Relaxed structures: Fm-3m Ag(111) on P-3m1 CaCd2P2(0001)

9 cells of Ag(111) on 4 of CaCd2P2(0001), with [1-10] along [11-20]; the film is strained by −1.2% and −1.2% in the plane and +1.1% along its normal. The learned potential PET-MAD placed the film on the substrate, for up to three pairs of terminations. DFT then relaxed up to 6 Å on each side of the interface, with the rest of the substrate held and the rest of the film rigid, and the same atoms of each slab alone.

The interface (Ag45Ca16Cd32P32), relaxed in r2SCAN+rVV10:
125
Lattice="8.5548 0 0 -4.2774 7.4086 0 0 0 51.2" pbc="T T F"
Cd 2.136 1.237 6.778
Cd 6.413 1.237 6.778
Cd -0.003 4.941 6.778
Cd 4.275 4.941 6.778
P -0.004 2.471 7.317
P 4.274 2.471 7.317
P -2.143 6.176 7.317
P 2.135 6.176 7.317
Ca 0 0.002 9.101
Ca 4.278 0.002 9.101
Ca -2.138 3.706 9.101
Ca 2.139 3.706 9.101
P 2.139 1.235 10.759
P 6.416 1.235 10.759
P 0 4.939 10.759
P 4.277 4.939 10.759
Cd 0 2.47 11.596
Cd 4.277 2.47 11.596
Cd -2.139 6.174 11.596
Cd 2.139 6.174 11.596
Cd 2.139 1.235 13.527
Cd 6.416 1.235 13.527
Cd 0 4.939 13.527
Cd 4.277 4.939 13.527
P 0 2.47 14.387
P 4.277 2.47 14.387
P -2.139 6.174 14.387
P 2.139 6.174 14.387
Ca 0 0 16.067
Ca 4.277 0 16.067
Ca -2.139 3.704 16.067
Ca 2.139 3.704 16.067
P 2.139 1.235 17.747
P 6.416 1.235 17.747
P 0 4.939 17.747
P 4.277 4.939 17.747
Cd 0 2.47 18.607
Cd 4.277 2.47 18.607
Cd -2.139 6.174 18.607
Cd 2.139 6.174 18.607
Cd 2.139 1.235 20.538
Cd 6.416 1.235 20.538
Cd 0 4.939 20.538
Cd 4.277 4.939 20.538
P 0 2.47 21.397
P 4.277 2.47 21.397
P -2.139 6.174 21.397
P 2.139 6.174 21.397
Ca 0 0 23.078
Ca 4.277 0 23.078
Ca -2.139 3.704 23.078
Ca 2.139 3.704 23.078
P 2.139 1.235 24.758
P 6.416 1.235 24.758
P 0 4.939 24.758
P 4.277 4.939 24.758
Cd 0 2.47 25.617
Cd 4.277 2.47 25.617
Cd -2.139 6.174 25.617
Cd 2.139 6.174 25.617
Cd 2.139 1.235 27.549
Cd 6.416 1.235 27.549
Cd 0 4.939 27.549
Cd 4.277 4.939 27.549
P 0.004 2.468 28.399
P 4.281 2.467 28.391
P -2.135 6.171 28.391
P 2.141 6.171 28.391
Ca -2.139 3.704 30.069
Ca 2.145 3.702 30.072
Ca -4.273 7.403 30.068
Ca 0.002 7.406 30.059
P 2.132 1.237 31.761
P 6.42 1.239 31.76
P -0.002 4.934 31.777
P 4.274 4.935 31.758
Cd 4.281 2.463 32.506
Cd -2.145 6.172 32.501
Cd 2.147 6.177 32.496
Cd 0.002 2.463 32.603
Ag 2.818 0.811 34.62
Ag 5.725 0.811 34.635
Ag -0.006 5.692 34.605
Ag -0.001 0.773 34.948
Ag -1.44 3.263 34.964
Ag 1.436 3.261 34.964
Ag 4.271 3.272 35.101
Ag -2.866 5.724 35.089
Ag 2.856 5.722 35.086
Ag -0.011 7.373 37.047
Ag -0.012 2.436 37.299
Ag 2.829 2.41 37.318
Ag 5.7 2.413 37.316
Ag -1.413 4.912 37.312
Ag 1.385 4.913 37.311
Ag -2.846 7.4 37.312
Ag 2.82 7.4 37.308
Ag 4.262 4.912 37.393
Ag 1.382 1.632 39.652
Ag 4.233 1.632 39.652
Ag 7.085 1.632 39.652
Ag -0.044 4.102 39.652
Ag 2.807 4.102 39.652
Ag 5.659 4.102 39.652
Ag -1.47 6.572 39.652
Ag 1.382 6.572 39.652
Ag 4.233 6.572 39.652
Ag -0.043 0.805 42.026
Ag 2.809 0.805 42.026
Ag 5.66 0.805 42.026
Ag -1.469 3.274 42.026
Ag 1.383 3.274 42.026
Ag 4.234 3.274 42.026
Ag -2.895 5.744 42.026
Ag -0.043 5.744 42.026
Ag 2.809 5.744 42.026
Ag -0.043 2.454 44.412
Ag 2.809 2.454 44.412
Ag 5.66 2.454 44.412
Ag -1.469 4.923 44.412
Ag 1.383 4.923 44.412
Ag 4.234 4.923 44.412
Ag -2.894 7.393 44.412
Ag -0.043 7.393 44.412
Ag 2.809 7.393 44.412

The strained slab of Fm-3m Ag(111) alone (Ag45), relaxed in r2SCAN+rVV10:
45
Lattice="8.5548 0 0 -4.2774 7.4086 0 0 0 23.04" pbc="T T F"
Ag -0.011 0.789 6.758
Ag 2.84 0.788 6.759
Ag 5.692 0.789 6.758
Ag -1.437 3.258 6.759
Ag 1.414 3.258 6.759
Ag 4.265 3.258 6.759
Ag -2.863 5.727 6.759
Ag -0.012 5.727 6.76
Ag 2.839 5.727 6.758
Ag -0.009 2.433 9.151
Ag 2.843 2.433 9.152
Ag 5.694 2.433 9.151
Ag -1.435 4.902 9.152
Ag 1.418 4.902 9.152
Ag 4.269 4.902 9.151
Ag -2.861 7.372 9.151
Ag -0.008 7.372 9.15
Ag 2.843 7.371 9.151
Ag 1.418 1.608 11.522
Ag 4.27 1.608 11.522
Ag 7.121 1.608 11.522
Ag -0.008 4.078 11.522
Ag 2.844 4.078 11.522
Ag 5.696 4.078 11.522
Ag -1.433 6.547 11.522
Ag 1.418 6.547 11.522
Ag 4.27 6.547 11.522
Ag -0.006 0.78 13.896
Ag 2.845 0.78 13.896
Ag 5.697 0.78 13.896
Ag -1.432 3.25 13.896
Ag 1.419 3.25 13.896
Ag 4.271 3.25 13.896
Ag -2.858 5.72 13.896
Ag -0.006 5.72 13.896
Ag 2.845 5.72 13.896
Ag -0.006 2.43 16.282
Ag 2.845 2.43 16.282
Ag 5.697 2.43 16.282
Ag -1.432 4.899 16.282
Ag 1.42 4.899 16.282
Ag 4.271 4.899 16.282
Ag -2.858 7.369 16.282
Ag -0.006 7.369 16.282
Ag 2.845 7.369 16.282
